Relaxed structures: SrGaAlSe4

Films of SrGaAlSe4 with (101) faces were cut to different thicknesses. Each has the bulk's composition, and bare surfaces. Indices refer to the conventional cell of the ordered crystal (P4/nbm). The in-plane lattice was held at the bulk's, and all atoms relaxed.

SrGaAlSe4 (P4/nbm), relaxed in r2SCAN+rVV10:
{"group": "P4/nbm", "origin": 2, "cell": {"a": 7.733, "c": 6.201}, "sites": [["Al", "2c", 0.25, 0.75, 0], ["Ga", "2d", 0.25, 0.75, 0.5], ["Se", "8m", 0.0814, 0.5814, 0.2468], ["Sr", "2a", 0.25, 0.25, 0]]}

The (101) surface of SrGaAlSe4 (P4/nbm), 4.8 Å film, relaxed in HSE06:
14
Lattice="7.8091 0 0 0 9.9918 0 0 0 16.2039" pbc="T T F"
Se 5.313 0.133 6.481
Se 1.374 5.012 6.496
Se 5.082 6.128 7.106
Se 1.395 1.09 7.152
Sr 4.158 2.832 7.297
Ga 7.042 0.657 8.122
Al 0.959 3.222 8.06
Al 2.945 5.854 8.144
Ga 4.671 8.419 8.082
Sr 7.556 6.244 8.907
Se 6.631 2.948 9.098
Se 2.509 7.986 9.052
Se 2.531 4.064 9.708
Se 6.401 8.943 9.723

The (101) surface of SrGaAlSe4 (P4/nbm), 4.8 Å film, relaxed in PBEsol:
14
Lattice="7.669 0 0 0 9.8493 0 0 0 16.2039" pbc="T T F"
Se 5.228 0.139 6.459
Se 1.328 4.936 6.48
Se 5.017 6.035 7.073
Se 1.429 1.03 7.174
Sr 4.092 2.826 7.273
Ga 6.925 0.64 8.131
Al 0.948 3.162 8.069
Al 2.886 5.784 8.135
Ga 4.578 8.306 8.073
Sr 7.411 6.12 8.931
Se 2.406 7.916 9.03
Se 6.486 2.912 9.131
Se 2.506 4.011 9.724
Se 6.275 8.808 9.745

The (101) surface of SrGaAlSe4 (P4/nbm), 4.8 Å film, relaxed in r2SCAN:
14
Lattice="7.8072 0 0 0 9.9862 0 0 0 16.2039" pbc="T T F"
Se 5.317 0.126 6.476
Se 1.363 5.011 6.496
Se 5.085 6.121 7.111
Se 1.401 1.083 7.163
Sr 4.161 2.835 7.274
Ga 7.04 0.657 8.121
Al 0.961 3.218 8.064
Al 2.943 5.853 8.14
Ga 4.671 8.414 8.083
Sr 7.549 6.236 8.93
Se 2.502 7.988 9.041
Se 6.626 2.95 9.093
Se 2.54 4.059 9.708
Se 6.393 8.945 9.728

The (101) surface of SrGaAlSe4 (P4/nbm), 4.8 Å film, relaxed in r2SCAN+rVV10:
14
Lattice="7.7323 0 0 0 9.9119 0 0 0 16.2039" pbc="T T F"
Se 5.279 0.121 6.463
Se 1.332 4.978 6.498
Se 5.045 6.078 7.098
Se 1.411 1.06 7.162
Sr 4.134 2.835 7.237
Ga 6.98 0.643 8.124
Al 0.956 3.187 8.068
Al 2.91 5.816 8.136
Ga 4.618 8.36 8.08
Sr 7.465 6.168 8.967
Se 2.455 7.944 9.042
Se 6.554 2.925 9.106
Se 2.534 4.025 9.706
Se 6.32 8.883 9.741

The (101) surface of SrGaAlSe4 (P4/nbm), 7.2 Å film, relaxed in HSE06:
21
Lattice="7.8091 0 0 0 9.9918 0 0 0 18.6135" pbc="T T F"
Se 4.899 0.145 5.977
Se 1.328 4.848 6.386
Sr 3.702 2.791 7.062
Se 1.127 0.912 7.239
Al 0.254 3.055 7.162
Ga 4.34 8.321 7.159
Se 5.281 6.1 7.294
Se 6.397 3.078 8.831
Se 2.669 8.044 8.883
Ga 7.694 1.055 9.307
Sr 0.092 6.051 9.307
Al 3.961 6.051 9.307
Se 2.669 4.057 9.73
Se 6.397 9.023 9.782
Se 5.281 6.001 11.32
Se 1.127 1.198 11.374
Ga 4.34 3.78 11.454
Al 0.254 9.046 11.452
Sr 3.702 9.31 11.552
Se 1.328 7.254 12.227
Se 4.899 1.964 12.637

The (101) surface of SrGaAlSe4 (P4/nbm), 7.2 Å film, relaxed in PBEsol:
21
Lattice="7.669 0 0 0 9.8493 0 0 0 18.6135" pbc="T T F"
Se 4.894 0.201 6.044
Se 1.316 4.876 6.456
Sr 3.664 2.821 7.085
Se 1.142 0.91 7.238
Al 0.249 3.056 7.208
Ga 4.269 8.237 7.2
Se 5.166 5.983 7.299
Se 6.252 3.066 8.9
Se 2.549 7.976 8.878
Ga 7.569 1.04 9.307
Sr 0.057 5.964 9.307
Al 3.825 5.964 9.307
Se 2.549 3.953 9.735
Se 6.252 8.862 9.713
Se 5.166 5.945 11.315
Se 1.142 1.17 11.375
Ga 4.269 3.691 11.414
Al 0.249 8.872 11.405
Sr 3.664 9.107 11.528
Se 1.316 7.053 12.158
Se 4.894 1.878 12.569

The (101) surface of SrGaAlSe4 (P4/nbm), 7.2 Å film, relaxed in r2SCAN:
21
Lattice="7.8072 0 0 0 9.9862 0 0 0 18.6135" pbc="T T F"
Se 4.925 0.144 6.015
Se 1.315 4.849 6.383
Sr 3.713 2.808 7.064
Se 1.143 0.912 7.244
Al 0.25 3.049 7.158
Ga 4.332 8.313 7.166
Se 5.268 6.09 7.292
Se 6.4 3.074 8.841
Se 2.653 8.04 8.877
Ga 7.701 1.054 9.307
Sr 0.081 6.047 9.307
Al 3.945 6.047 9.307
Se 2.653 4.054 9.736
Se 6.4 9.02 9.773
Se 5.268 6.004 11.321
Se 1.143 1.196 11.369
Ga 4.332 3.781 11.447
Al 0.25 9.045 11.456
Sr 3.713 9.287 11.55
Se 1.315 7.246 12.231
Se 4.925 1.964 12.598

The (101) surface of SrGaAlSe4 (P4/nbm), 7.2 Å film, relaxed in r2SCAN+rVV10:
21
Lattice="7.7323 0 0 0 9.9119 0 0 0 18.6135" pbc="T T F"
Se 4.923 0.163 6.039
Se 1.295 4.851 6.397
Sr 3.691 2.818 7.062
Se 1.144 0.909 7.241
Al 0.241 3.042 7.165
Ga 4.29 8.264 7.175
Se 5.206 6.032 7.293
Se 6.331 3.059 8.865
Se 2.602 8 8.874
Ga 7.64 1.046 9.307
Sr 0.067 6.002 9.307
Al 3.882 6.002 9.307
Se 2.602 4.005 9.739
Se 6.331 8.945 9.749
Se 5.206 5.972 11.321
Se 1.144 1.184 11.372
Ga 4.29 3.74 11.438
Al 0.241 8.962 11.449
Sr 3.691 9.186 11.552
Se 1.295 7.153 12.217
Se 4.923 1.93 12.574

The (101) surface of SrGaAlSe4 (P4/nbm), 9.6 Å film, relaxed in HSE06:
28
Lattice="7.8091 0 0 0 9.9918 0 0 0 21.023" pbc="T T F"
Se 4.942 0.151 6.018
Se 1.402 4.819 6.347
Sr 3.77 2.762 7.139
Al 0.312 3.03 7.127
Se 1.188 0.888 7.162
Se 5.247 6.123 7.25
Ga 4.369 8.384 7.278
Se 6.49 3.077 8.817
Se 2.699 8.079 9.005
Sr 0.102 6.116 9.051
Ga 7.736 0.973 9.214
Al 3.968 6.061 9.271
Se 6.417 9.022 9.736
Se 2.667 4.103 9.76
Se 1.237 1.032 11.263
Se 5.297 6.105 11.288
Ga 3.978 4.162 11.809
Al 7.746 9.066 11.752
Se 1.205 7.048 12.018
Sr 3.803 9.01 11.972
Se 5.224 2.058 12.207
Ga 7.344 6.742 13.745
Se 6.467 9.003 13.773
Al 3.592 2.105 13.896
Sr 0.134 2.373 13.884
Se 2.717 4.247 13.861
Se 2.502 0.316 14.677
Se 6.771 4.984 15.005

The (101) surface of SrGaAlSe4 (P4/nbm), 9.6 Å film, relaxed in PBEsol:
28
Lattice="7.669 0 0 0 9.8493 0 0 0 21.023" pbc="T T F"
Se 4.944 0.214 6.099
Se 1.405 4.847 6.419
Se 1.206 0.892 7.165
Sr 3.733 2.8 7.164
Al 0.309 3.037 7.173
Se 5.164 6.026 7.264
Ga 4.336 8.315 7.358
Se 6.351 3.081 8.884
Se 2.609 8.014 9.032
Sr 0.086 6.037 9.097
Ga 7.61 0.976 9.214
Al 3.867 5.98 9.28
Se 6.281 8.88 9.723
Se 2.568 4.017 9.77
Se 1.266 1.045 11.253
Se 5.223 6.03 11.3
Al 7.636 8.931 11.743
Ga 3.894 4.086 11.809
Sr 3.749 8.874 11.926
Se 1.226 6.896 11.991
Se 5.152 1.981 12.139
Ga 7.167 6.595 13.666
Al 3.525 2.025 13.85
Se 6.339 8.884 13.759
Sr 0.101 2.261 13.859
Se 2.628 4.169 13.858
Se 2.43 0.214 14.604
Se 6.559 4.847 14.924

The (101) surface of SrGaAlSe4 (P4/nbm), 9.6 Å film, relaxed in r2SCAN:
28
Lattice="7.8072 0 0 0 9.9862 0 0 0 21.023" pbc="T T F"
Se 4.959 0.144 6.044
Se 1.383 4.816 6.345
Sr 3.775 2.776 7.137
Al 0.303 3.021 7.126
Se 1.198 0.884 7.167
Se 5.235 6.109 7.246
Ga 4.358 8.37 7.276
Se 6.486 3.068 8.828
Se 2.687 8.074 8.997
Sr 0.092 6.105 9.062
Ga 7.74 0.969 9.214
Al 3.955 6.054 9.272
Se 6.42 9.017 9.738
Se 2.656 4.095 9.765
Se 1.248 1.037 11.258
Se 5.29 6.101 11.286
Ga 3.971 4.162 11.809
Al 7.755 9.064 11.751
Se 1.216 7.044 12.026
Sr 3.812 9.013 11.961
Se 5.224 2.064 12.195
Ga 7.353 6.748 13.747
Se 6.476 9.009 13.777
Al 3.601 2.111 13.897
Sr 0.128 2.356 13.886
Se 2.706 4.248 13.856
Se 2.521 0.315 14.678
Se 6.752 4.988 14.979

The (101) surface of SrGaAlSe4 (P4/nbm), 9.6 Å film, relaxed in r2SCAN+rVV10:
28
Lattice="7.7323 0 0 0 9.9119 0 0 0 21.023" pbc="T T F"
Se 4.96 0.17 6.076
Se 1.36 4.82 6.36
Sr 3.749 2.792 7.137
Al 0.289 3.018 7.136
Se 1.194 0.885 7.167
Se 5.18 6.059 7.249
Ga 4.323 8.328 7.295
Se 6.416 3.061 8.858
Se 2.644 8.036 9.002
Sr 0.08 6.062 9.082
Ga 7.674 0.969 9.216
Al 3.902 6.012 9.274
Se 6.352 8.948 9.739
Se 2.606 4.054 9.77
Se 1.26 1.04 11.253
Se 5.246 6.057 11.284
Al 7.696 8.994 11.749
Ga 3.925 4.124 11.807
Sr 3.786 8.943 11.941
Se 1.223 6.97 12.021
Se 5.182 2.033 12.165
Ga 7.275 6.678 13.728
Se 6.419 8.946 13.774
Al 3.577 2.076 13.887
Sr 0.117 2.301 13.886
Se 2.672 4.209 13.856
Se 2.506 0.273 14.663
Se 6.638 4.924 14.947

The (101) surface of SrGaAlSe4 (P4/nbm), 12.0 Å film, relaxed in HSE06:
35
Lattice="7.8091 0 0 0 9.9918 0 0 0 23.4326" pbc="T T F"
Se 4.902 0.129 5.973
Se 1.349 4.81 6.315
Sr 3.753 2.773 7.077
Al 0.297 3.018 7.133
Se 1.201 0.889 7.214
Se 5.221 6.098 7.214
Ga 4.317 8.343 7.198
Se 6.46 3.06 8.811
Se 2.642 8.042 8.923
Sr 0.042 6.068 9.091
Al 3.924 6.032 9.232
Ga 7.756 1.004 9.27
Se 2.615 4.072 9.694
Se 6.443 9.014 9.698
Se 5.237 6.089 11.238
Se 1.224 1.061 11.344
Ga 3.958 4.08 11.716
Sr 3.844 9.076 11.716
Al 7.748 9.076 11.716
Se 1.224 7.099 12.089
Se 5.237 2.071 12.194
Se 2.615 4.088 13.739
Se 6.443 9.137 13.734
Al 3.924 2.128 14.2
Ga 7.756 7.156 14.163
Sr 0.042 2.092 14.341
Se 2.642 0.118 14.509
Se 6.46 5.1 14.622
Se 5.221 2.062 16.218
Se 1.201 7.271 16.218
Ga 4.317 9.808 16.235
Al 0.297 5.142 16.299
Sr 3.753 5.387 16.356
Se 1.349 3.35 17.117
Se 4.902 8.031 17.46

The (101) surface of SrGaAlSe4 (P4/nbm), 12.0 Å film, relaxed in PBEsol:
35
Lattice="7.669 0 0 0 9.8493 0 0 0 23.4326" pbc="T T F"
Se 4.896 0.207 6.067
Se 1.341 4.852 6.4
Sr 3.712 2.826 7.112
Se 1.215 0.904 7.245
Al 0.292 3.039 7.204
Se 5.136 6.018 7.242
Ga 4.272 8.288 7.287
Se 6.311 3.078 8.896
Se 2.543 7.993 8.961
Sr 0.025 6.01 9.146
Ga 7.617 1.02 9.291
Al 3.822 5.967 9.255
Se 2.511 3.999 9.708
Se 6.289 8.889 9.69
Se 5.157 6.033 11.259
Se 1.227 1.082 11.366
Ga 3.871 4.022 11.716
Sr 3.765 8.946 11.716
Al 7.604 8.946 11.716
Se 1.227 6.962 12.067
Se 5.157 2.01 12.173
Se 2.511 4.045 13.725
Se 6.289 9.004 13.742
Ga 7.617 7.024 14.141
Al 3.822 2.077 14.178
Sr 0.025 2.034 14.286
Se 2.543 0.051 14.471
Se 6.311 4.965 14.537
Ga 4.272 9.605 16.146
Se 5.136 2.026 16.191
Al 0.292 5.005 16.229
Se 1.215 7.139 16.188
Sr 3.712 5.218 16.321
Se 1.341 3.192 17.033
Se 4.896 7.837 17.366

The (101) surface of SrGaAlSe4 (P4/nbm), 12.0 Å film, relaxed in r2SCAN:
35
Lattice="7.8072 0 0 0 9.9862 0 0 0 23.4326" pbc="T T F"
Se 4.924 0.123 6.008
Se 1.329 4.807 6.315
Sr 3.757 2.786 7.077
Al 0.286 3.008 7.13
Se 1.21 0.885 7.216
Se 5.213 6.085 7.216
Ga 4.313 8.331 7.206
Se 6.457 3.051 8.822
Se 2.634 8.037 8.923
Sr 0.038 6.058 9.102
Al 3.917 6.026 9.238
Ga 7.76 0.999 9.267
Se 2.609 4.065 9.7
Se 6.448 9.007 9.698
Se 5.236 6.083 11.244
Se 1.232 1.064 11.338
Ga 3.955 4.078 11.716
Sr 3.848 9.071 11.716
Al 7.755 9.071 11.716
Se 1.232 7.091 12.095
Se 5.236 2.072 12.189
Se 2.609 4.091 13.732
Se 6.448 9.134 13.735
Al 3.917 2.13 14.195
Ga 7.76 7.157 14.166
Sr 0.038 2.097 14.33
Se 2.634 0.119 14.509
Se 6.457 5.105 14.611
Se 5.213 2.07 16.217
Se 1.21 7.27 16.217
Ga 4.313 9.81 16.227
Al 0.286 5.147 16.303
Sr 3.757 5.369 16.356
Se 1.329 3.349 17.118
Se 4.924 8.032 17.425

The (101) surface of SrGaAlSe4 (P4/nbm), 12.0 Å film, relaxed in r2SCAN+rVV10:
35
Lattice="7.7323 0 0 0 9.9119 0 0 0 23.4326" pbc="T T F"
Se 4.927 0.155 6.046
Se 1.308 4.819 6.34
Sr 3.733 2.808 7.082
Al 0.272 3.013 7.149
Se 1.206 0.893 7.223
Se 5.162 6.042 7.228
Ga 4.281 8.296 7.232
Se 6.384 3.049 8.859
Se 2.592 8.005 8.935
Sr 0.031 6.025 9.13
Al 3.867 5.991 9.249
Ga 7.69 1.004 9.275
Se 2.561 4.03 9.709
Se 6.375 8.945 9.699
Se 1.234 1.072 11.343
Se 5.19 6.048 11.254
Ga 3.909 4.047 11.716
Sr 3.811 9.003 11.716
Al 7.683 9.003 11.716
Se 1.234 7.022 12.089
Se 5.19 2.047 12.179
Se 2.561 4.065 13.723
Se 6.375 9.062 13.734
Al 3.867 2.104 14.183
Ga 7.69 7.091 14.158
Sr 0.031 2.07 14.303
Se 2.592 0.089 14.497
Se 6.384 5.046 14.574
Se 5.162 2.052 16.204
Se 1.206 7.202 16.21
Ga 4.281 9.711 16.2
Al 0.272 5.082 16.284
Sr 3.733 5.287 16.351
Se 1.308 3.276 17.093
Se 4.927 7.939 17.386
